Computed properties of MgIrSn2 (Cmcm)

The starting structure is a guess, made by putting other elements into another crystal's structure, and relaxing or resizing it with learned potentials.

r2SCAN: meta-GGA DFT (VASP), gave the structure
PET-OMat-S: machine-learned potential, relaxed for itself

Computing times, on virtual CPUs of a shared Intel Xeon server
Method | k-points | One run
r2SCAN (VASP) | 10×10×5 | not given
r2SCAN (GPAW) | 10×10×5 | 5.8 min on 8 CPUs
MS-PBEl (VASP) | 10×10×5 | not given
r2SCAN+rVV10 (VASP) | 10×10×5 | not given
HSE06 (VASP) | 8×8×4 | not given
PET-OMat-S | n/a | under 1 s on 1 CPU
One run is the wall time to compute the 8-atom cell from scratch, at fixed geometry with those k-points, plus any analysis of its bands, orbitals and charges, which differs between methods. HSE06 (VASP) takes its exact exchange from every second k-point along each axis.

The density of states is a broadened average over interpolated bands, and can be 20% or more from the value at the Fermi level itself. The k-mesh alone can make changes of about 3% in the density of states, so its trend here is hardly resolved.

data_MgIrSn2
_symmetry_space_group_name_H-M 'Cmcm'
_symmetry_Int_Tables_number 63
_cell_length_a 4.089
_cell_length_b 9.839
_cell_length_c 8.118
_cell_angle_alpha 90
_cell_angle_beta 90
_cell_angle_gamma 90
loop_
_atom_site_label
_atom_site_fract_x
_atom_site_fract_y
_atom_site_fract_z
Mg1 0 0.0688 0.75
Sn1 0 0.6422 0.0461
Ir1 0 0.2166 0.25

At 0 K, PET-OMat-S finds no imaginary vibration in a supercell of 64 atoms.

Formation energy (eV/atom): r2SCAN gives −0.358, PET-OMat-S gives −0.328
Volume per atom (Å³): r2SCAN gives 20.41, PET-OMat-S gives 20.90
Bulk modulus (GPa): PET-OMat-S gives 92
Density of states at E_F (states/eV per atom): r2SCAN gives 0.26

It has no band gap in r2SCAN, and the states at the Fermi level are mainly Ir d and Sn p. It has none in HSE06 either.